Relaxed surfaces of Ca2PdAl3 (Cm)

Miller indices refer to the conventional cell with roughly a = 10.6 Å, b = 4.4 Å, c = 7.3 Å, beta = 131.5°. A slab's termination, or an adsorbate's site, needn't be the most stable one. Unless it was free, the lattice is the bulk crystal's, which may come from another functional.

A (20-1) slab (9 Al, 6 Ca and 3 Pd atoms), relaxed in r2SCAN with the first 6 atoms held:
18
Lattice="4.4562 0 0 -2.2281 5.5602 0 0 0 28.8439" pbc="T T F"
Ca 0 2.768 12.77
Al 2.228 4.986 13.163
Al 2.228 0.721 13.948
Pd 2.228 3.097 14.959
Al 0 4.157 15.704
Ca 0 0.887 16.074
Ca 2.228 2.325 7.59
Al 0 4.53 8.124
Al 0 0.289 8.643
Pd 0 2.619 9.728
Al 2.228 3.752 10.47
Ca 2.228 0.52 10.841
Ca 2.228 3.152 17.961
Al 0 5.399 18.5
Al 0 1.225 19.237
Pd 0 3.539 20.279
Al 2.228 4.594 20.756
Ca 2.228 1.402 21.391

A (001) slab (9 Al, 6 Ca and 3 Pd atoms), relaxed in r2SCAN with the first 6 atoms held:
18
Lattice="4.4562 0 0 -2.2281 5.2779 0 0 0 29.5071" pbc="T T F"
Al 2.228 2.744 13.051
Ca 0 4.876 13.06
Al 0 1.855 14.277
Al 2.228 4.321 15.312
Pd 0 3.491 16.307
Ca 2.228 1.283 16.456
Ca 2.228 5.179 7.585
Al 0 3.029 7.799
Al 2.228 2.078 8.738
Al 0 4.786 9.84
Pd 2.228 3.864 10.679
Ca 0 1.69 10.951
Ca 2.228 4.407 18.515
Al 0 2.301 18.73
Al 2.228 1.165 19.647
Al 0 4.11 20.983
Pd 2.228 3.12 21.156
Ca 0 1.056 21.932
